Relaxed structures from a DFT study of interstitial O near the interface of amorphous Al2O3 on amorphous InGa3Zn2O8

They can include metastable forms and reference structures, such as a clean host or a free molecule. Learned potentials proposed many of the starting structures, and made any amorphous part.

A periodic cell (Al104Ga60In20O317Zn40, charge +1, net moment 1 μB), relaxed in HSE06:
541
Lattice="11 11 0 -11 11 0 0 0 25.3497" pbc="T T T"
Ga -2.637 3.922 0.239
O -3.129 9.364 0.223
Ga -2.616 14.928 0.229
O 7.821 9.325 0.272
O 0.278 9.885 0.28
O 0.278 20.918 0.264
In 2.51 3.847 0.386
Zn 7.169 11.229 0.417
In 2.548 14.899 0.383
Zn 3.623 11.66 0.62
O 5.586 7.062 0.703
O -5.39 7.203 0.694
Zn -3.465 11.306 0.706
Zn -7.388 11.675 0.678
Ga -1.422 9.082 0.943
Ga 3.36 7.251 1.037
Ga -5.498 16.139 0.99
Ga 5.553 16.289 0.973
Ga 3.429 18.345 0.984
Ga -1.42 20.115 0.955
O -2.099 5.507 1.109
O -2.056 16.489 1.149
O 3.692 16.47 1.094
O 3.64 5.399 1.169
O 1.481 7.715 1.206
O -5.239 14.154 1.206
O 5.813 14.235 1.241
In -0.022 17.189 1.228
O 1.507 18.719 1.176
In -0.056 6.177 1.25
O -1.998 2.874 1.615
O 3.013 13.298 1.627
O -2.006 13.853 1.603
O 0.353 1 1.742
Zn -0.06 2.881 1.693
O -7.713 10.116 1.747
O 3.308 10.104 1.701
O 0.351 11.984 1.737
O -8.023 13.288 1.687
Zn -0.059 13.875 1.654
Zn -9.56 9.702 1.882
Zn 1.45 9.728 1.889
O -2.018 10.541 2.148
O 6.26 11.354 2.135
O 9.014 10.494 2.18
O -4.726 11.344 2.196
O -1.137 7.787 2.335
O 0.761 15.48 2.318
O -1.12 18.786 2.333
O 0.702 4.5 2.373
Ga -4.97 13.083 2.636
Ga 6.07 13.087 2.617
O -5.01 5.549 2.801
Zn -2.724 6.4 2.773
O -7.073 7.811 2.755
O 3.924 7.792 2.751
O -5.035 16.47 2.811
Zn -2.675 17.417 2.786
O 7.214 7.992 2.996
O -3.754 8.009 3.101
Ga -0.71 11.388 3.141
Ga 10.298 11.375 3.137
Zn -2.298 3.649 3.309
Ga 5.608 7.255 3.311
Zn -2.321 14.667 3.282
Ga -5.392 7.321 3.358
Ga 3.872 9.88 3.423
In 7.308 10.006 3.4
Ga 2.846 13.025 3.418
Ga -7.159 9.879 3.464
In -3.716 10.012 3.479
Ga -8.18 13.016 3.468
O 0.378 9.842 3.59
O 0.399 20.834 3.594
O 4.669 13.537 3.848
O 0.95 6.746 3.922
O -3.717 13.436 3.936
O 7.293 13.417 3.944
O -6.353 13.531 3.88
Zn -6.249 15.563 3.948
Zn 4.789 15.576 3.909
O 0.954 17.723 3.886
Ga -0.294 8.09 3.966
Ga -0.275 19.082 3.958
Ga 1.254 4.836 4.098
O 2.867 11.353 4.078
Ga 1.273 15.815 4.06
O -8.131 11.357 4.152
O -0.989 1.818 4.296
O -2.313 5.234 4.305
Zn 2.8 7.152 4.329
O 5.446 9.767 4.349
O -0.996 12.834 4.291
O -2.319 16.235 4.31
Zn 2.801 18.134 4.301
O -5.586 9.733 4.388
O 1.78 13.957 4.54
O 1.762 2.971 4.579
O 3.095 5.229 4.701
O 3.113 16.21 4.658
O -8.048 8.913 5.022
O 2.992 8.938 5.001
O -2.383 10.671 4.957
O 8.594 10.654 4.953
O 5.171 7.225 5.142
Zn -9.401 10.337 5.13
Zn 1.623 10.345 5.107
O -5.867 7.217 5.171
Ga -2.703 12.513 5.216
Ga 8.308 12.493 5.225
O -0.974 8.031 5.641
Ga -5.539 13.445 5.59
Ga 5.478 13.447 5.563
O -5.109 15.247 5.646
O 5.909 15.252 5.619
O -0.968 19.016 5.627
O 0.517 4.699 5.838
O 0.526 15.692 5.8
Zn -0.295 2.902 5.874
Ga 4.656 8.868 5.941
Zn -0.319 13.92 5.875
Ga -6.402 8.844 5.981
O -4.368 12.149 6.12
O 6.648 12.171 6.145
In -3.192 4.974 6.21
In -3.207 15.976 6.212
Zn 4.799 5.885 6.423
Zn 4.803 16.845 6.421
O -2.243 2.853 6.496
In 2.432 3.87 6.537
O -2.26 13.853 6.499
In 2.436 14.861 6.502
Zn -0.254 6.345 6.595
Zn -0.252 17.331 6.576
In -1.9 9.569 6.711
In 9.098 9.556 6.692
O 0.615 10.303 6.697
O 4.039 13.441 6.73
O 0.581 21.302 6.711
O -6.973 13.437 6.758
O -6.473 10.435 6.997
O 4.554 10.447 6.973
O -3.915 9.172 7.244
O 7.08 9.163 7.225
Ga -4.704 10.813 7.388
Ga 6.321 10.819 7.401
O 0.951 13.487 7.446
O 0.959 2.475 7.459
O -1.822 5.734 7.469
O 1.32 7.076 7.491
O -1.811 16.712 7.46
O 1.31 18.07 7.488
O 3.628 5.096 7.743
O -4.695 6.003 7.661
O 3.609 16.086 7.73
O -4.689 17.01 7.655
O -6.786 8.044 7.79
O 4.232 8.046 7.753
Ga 0.863 8.772 7.793
Zn -9.5 11.604 7.783
Zn 1.501 11.624 7.761
Ga 0.849 19.762 7.795
O -2.14 11.262 8.083
O 8.831 11.251 8.083
Ga 4.437 12.923 8.442
O -0.882 8.88 8.489
Ga -6.565 12.918 8.466
In -2.966 13.211 8.483
In 8.035 13.219 8.475
O -0.901 19.86 8.473
Ga 3.868 9.78 8.636
Zn 2.881 6.718 8.695
Ga -7.145 9.778 8.677
O -4.882 12.161 8.706
O 6.117 12.173 8.711
Zn 2.87 17.7 8.688
In -4.828 7.818 8.786
In 6.174 7.821 8.775
O -8.968 9.52 8.932
O 2.058 9.502 8.934
O -7.854 11.731 8.907
O 3.146 11.734 8.874
Ga -5.558 15.832 8.941
Ga 5.457 15.83 8.957
O -3.871 3.989 9.081
O -3.883 14.986 9.066
Ga 0.368 2.747 9.228
Zn -2.215 5.133 9.239
Ga 0.367 13.747 9.222
Zn -2.222 16.123 9.23
O -1.357 3.215 9.524
O -1.358 14.211 9.527
O -5.528 9.694 9.638
O 5.478 9.704 9.614
O 4.486 14.302 9.646
O 0.251 0.877 9.704
O 0.264 11.878 9.699
O -6.513 14.3 9.663
O 1.612 3.961 9.841
Ga -1.395 10.935 9.783
Ga 9.59 10.939 9.779
O 1.61 14.963 9.838
Ga -1.5 7.922 9.929
Ga -1.51 18.911 9.915
O -6.132 6.294 9.97
O 4.859 6.301 9.958
O -3.215 7.315 9.975
O -3.224 18.308 9.972
O -0.922 6.248 10.356
Zn 1.935 11.048 10.362
Zn -9.081 11.057 10.384
O -0.933 17.239 10.354
Zn -4.71 11.236 10.575
Zn 6.288 11.247 10.566
O -2.781 11.998 10.565
O 8.218 12.005 10.569
O 2.126 17.923 10.639
O 2.136 6.925 10.651
Ga 3.08 3.354 10.836
Ga 3.085 14.362 10.826
O -1.201 9.482 11.002
O -1.209 20.477 10.983
In 0.75 5.428 11.171
In 0.743 16.422 11.16
O -8.027 9.816 11.367
O 2.978 9.818 11.369
O -8.558 12.77 11.55
O 2.448 12.774 11.529
In -1.864 2.594 11.659
In -1.866 13.582 11.663
Zn -3.169 17.307 11.742
Zn -3.161 6.319 11.75
Ga 4.425 6.371 11.755
Ga 4.438 17.371 11.768
Ga 2.204 8.295 11.919
Ga 2.206 19.286 11.912
O -0.028 3.557 11.984
O 3.554 4.673 12.048
O -0.019 14.531 11.986
O 3.564 15.671 12.046
O -5.674 12.025 12.077
O 5.329 12.032 12.072
O -2.784 4.46 12.158
O -2.775 15.455 12.155
O -4.922 6.917 12.416
O 6.069 6.909 12.408
Zn 3.681 11.18 12.537
Zn -7.315 11.157 12.557
O -0.69 1.121 12.842
Ga 1.095 1.563 12.847
O -0.695 12.106 12.843
Ga 1.084 12.581 12.817
Ga -1.145 20.091 12.828
Ga -1.139 9.103 12.857
O 3.5 7.467 12.989
O -2.497 7.85 12.969
O 0.638 8.327 13.012
O 3.499 18.466 12.992
O -2.503 18.842 12.957
O 0.632 19.32 12.995
O 0.625 5.65 13.293
O 0.624 16.641 13.274
Ga -4.804 12.865 13.419
Ga 6.196 12.87 13.415
Ga -4.255 8.248 13.546
Ga 6.739 8.245 13.528
O 1.978 11.107 13.525
O -9.02 11.087 13.551
O -2.961 13.115 13.623
O 8.038 13.113 13.624
Al 0.057 4.059 13.697
O -4.992 14.676 13.68
O 6.005 14.677 13.692
Al 0.066 15.053 13.698
Al -3.167 4.094 13.842
Zn 4.136 4.148 13.775
O -4.428 10.041 13.79
O 6.58 10.037 13.784
Al -3.162 15.085 13.838
Zn 4.13 15.153 13.78
O 1.292 2.871 14.091
O 1.308 13.869 14.081
Al 0.712 7.057 14.291
Al 0.718 18.047 14.269
O -1.264 10.031 14.442
O 9.719 10.034 14.402
O -1.446 4.025 14.61
Ga -1.539 11.948 14.59
Ga 9.457 11.96 14.58
O -1.439 15.028 14.608
O -3.48 5.613 14.799
Al -7.246 7.501 14.835
Al 3.755 7.497 14.819
O -3.476 16.605 14.797
O 4.231 5.713 15.028
O 4.23 16.711 15.035
O -5.211 7.621 15.097
O 5.794 7.62 15.089
O -7.627 9.299 15.105
O 3.385 9.308 15.077
Al 2.029 10.492 15.141
O -5.468 12.368 15.125
O 5.544 12.367 15.125
Al -8.977 10.484 15.182
O 2.11 6.786 15.276
O -0.651 7.291 15.346
Al -4.506 10.85 15.323
Al 6.508 10.851 15.312
O 2.105 17.779 15.264
O -0.654 18.288 15.313
O 3.326 3.436 15.503
O 3.33 14.433 15.512
Al -5.095 5.801 15.632
Al -5.095 16.792 15.62
Al -2.208 17.499 15.742
Al -2.219 6.512 15.751
O -0.443 1.906 15.905
Al 1.471 2.519 15.862
Al 2.586 5.123 15.885
O -2.911 11.381 15.909
O 8.099 11.372 15.92
O -0.424 12.905 15.899
Al 1.492 13.519 15.851
Al 2.586 16.13 15.895
Al -1.027 20.006 15.883
Al -1.016 9.007 15.951
O 0.721 9.666 16.039
O 0.89 4.285 16.135
O -2.704 8.239 16.092
O -8.681 11.975 16.06
O 2.338 11.963 16.053
O 0.893 15.283 16.128
O -2.692 19.23 16.098
O 0.674 20.679 16.063
Al -6.177 13.701 16.177
Al 4.84 13.71 16.172
Al -1.125 3.572 16.402
Al -1.109 14.572 16.398
O -5.242 9.815 16.517
O 5.777 9.819 16.513
O -5.133 15.129 16.48
O 5.871 15.138 16.489
Al -4.38 8.232 16.734
Al 6.623 8.224 16.72
Al -6.906 9.369 16.742
Al 4.108 9.38 16.701
O -1.95 5.187 16.933
O -1.947 16.185 16.935
O -2.836 2.873 16.97
O -6.891 7.657 17.011
O 4.113 7.674 17.006
O -2.824 13.874 16.958
O -4.239 6.391 17.17
O -4.249 17.388 17.162
Al -3.609 4.427 17.369
Al -3.611 15.414 17.354
Al -2.94 12.214 17.477
Al 8.073 12.212 17.485
O 2.721 5.317 17.625
O -8.068 10.209 17.64
O 2.718 16.319 17.633
O 2.985 10.208 17.659
O -6.606 12.955 17.674
O 4.424 12.956 17.67
O 1.625 2.54 17.82
Al 1.218 9.64 17.764
O 1.643 13.533 17.811
Al 1.176 20.634 17.803
Al -8.237 12.036 17.936
Al 2.792 12.04 17.918
Al 2.941 6.993 18.121
O -0.717 9.127 18.088
O -0.609 3.478 18.226
Al 1.242 4.359 18.206
O 1.501 7.987 18.246
O -0.596 14.47 18.218
Al 1.258 15.357 18.226
Al 2.955 17.991 18.16
O 1.494 18.965 18.229
O -0.708 20.131 18.191
O -4.369 11.622 18.324
O 6.644 11.615 18.357
O 0.21 5.774 18.519
O 6.907 8.543 18.451
O -4.079 8.556 18.459
O -1.538 11.815 18.481
O 9.434 11.816 18.54
Al 0.026 12.808 18.544
Al 0.01 1.818 18.579
O -10.028 11.221 18.622
O 0.995 11.202 18.606
O 0.211 16.755 18.571
Al -1.429 5.103 18.927
Al -3.656 6.862 18.922
Al -0.152 7.457 18.944
Al -1.432 16.079 18.939
Al -3.65 17.839 18.901
Al -0.155 18.455 18.953
O -3.383 4.817 19.084
O -1.91 6.907 19.067
O -3.421 15.81 19.07
O -1.915 17.877 19.066
Al -5.764 12.555 19.216
Al 5.248 12.57 19.227
Al -1.453 10.244 19.331
Al -4.534 10.079 19.387
Al 6.494 10.075 19.364
Al 9.535 10.24 19.406
O -6.19 9.37 19.653
O -7.494 11.932 19.675
O 3.531 11.944 19.663
O 3.554 6.817 19.759
O 4.874 9.369 19.767
O 3.559 17.815 19.79
O 1.919 4.284 20.028
O 1.946 15.264 20.032
O -4.949 6.46 20.075
O 6.082 6.482 20.11
O -4.916 13.916 20.117
O 6.132 13.926 20.091
O -2.943 10.068 20.217
O 0.547 1.907 20.29
O 8.025 9.987 20.276
O 0.548 12.883 20.264
Al 1.047 11.138 20.483
Al -9.947 11.161 20.505
Al -4.742 15.7 20.51
Al 6.255 15.727 20.499
Al -6.01 7.843 20.634
Al 4.92 7.78 20.587
O -8.838 9.747 20.587
O 2.202 9.742 20.614
O -5.158 11.478 20.623
O -1.087 4.803 20.651
O 0.3 7.493 20.672
Al -7.16 10.458 20.678
Al 3.845 10.5 20.684
O 5.857 11.487 20.671
O -1.135 15.729 20.662
O 0.269 18.517 20.674
Al 3.017 5.474 20.76
O -0.476 10.281 20.767
Al 3.021 16.486 20.79
O -0.508 21.375 20.842
Al 1.398 3.069 21.223
Al 1.352 14.076 21.206
O 4.454 4.588 21.313
O 4.464 15.568 21.347
Al 6.884 12.86 21.377
Al 0.172 5.84 21.529
Al 1.817 8.157 21.537
Al -4.319 12.836 21.47
Al 0.124 16.855 21.514
Al 1.802 19.162 21.535
O 6.489 8.363 21.638
O -4.667 8.587 21.61
O -2.539 2.583 21.881
O 1.939 6.27 21.917
O -7.334 8.242 21.878
O 3.733 8.193 21.909
Al -3.306 9.565 21.879
O 1.888 17.248 21.906
O -3.74 4.936 22.029
Al 7.7 9.701 22.026
O -2.64 13.336 21.985
O -3.705 15.86 22.016
Al -2.012 4.353 22.11
Al -2.008 15.204 22.14
O -8.225 13.485 22.24
O -9.876 11.406 22.293
O 1.047 11.381 22.275
O 2.707 13.488 22.253
O 0.522 4.029 22.39
O 3.936 11.047 22.439
O 0.44 14.983 22.377
O -6.991 10.954 22.47
Al -0.304 10.149 22.594
O 7.455 11.461 22.608
Al -6.767 14.417 22.641
Al 4.21 14.352 22.598
Al -0.285 21.23 22.646
O -1.82 9.031 22.709
O 5.672 13.296 22.726
O -1.13 6.008 22.789
O -3.796 11.085 22.85
O -5.279 13.474 22.829
O -1.12 17.073 22.755
O -1.83 20.119 22.82
O 0.908 8.808 23.046
Al -8.41 11.859 23.043
Al 2.49 11.86 23.031
O 0.883 19.836 23.043
Al 5.524 11.46 23.146
Al -4.388 5.8 23.431
O 5.065 6.22 23.374
O -5.958 6.41 23.401
O 6.171 9.762 23.38
Al 8.705 12.687 23.449
Al 4.204 7.678 23.488
Al -6.723 7.942 23.475
Al -5.531 10.816 23.503
Al -2.48 12.33 23.463
Al -4.325 16.692 23.452
Al -1.689 7.464 23.558
Al -1.663 18.49 23.559
O -1.653 3.679 23.94
O -0.982 11.448 23.883
O 10.083 11.604 23.891
O -1.677 14.81 23.95
O -3.361 7.115 24.031
Al 0.11 3.995 24.066
O -5.542 9.16 24.135
Al 0.088 14.97 24.064
O -3.326 18.042 24.058
O 5.452 8.873 24.207
O -6.889 14.481 24.407
O 4.156 14.468 24.361
O -8.044 8.049 24.638
O 2.931 7.899 24.651
O -8.826 11.591 24.698
O 2.148 11.561 24.69
O -4.332 4.583 24.802
Al 1.104 8.363 24.796
O 7.572 13.011 24.82
Al -5.219 13.593 24.754
Al 5.801 13.713 24.831
O -4.303 15.524 24.839
Al 1.121 19.408 24.783
O -5.818 11.867 24.886
O 5.261 11.917 24.87
O -3.406 12.895 24.866
O 0.961 5.187 25.017
O -0.672 7.699 24.989
O 0.987 16.145 24.998
O -0.668 18.72 25.01
O 0.622 2.643 25.09
Al -4.35 8.214 25.053
O 0.555 13.586 25.054
Al 0.465 0.784 25.23
Al 6.735 8.028 25.189
Al 0.431 11.743 25.223
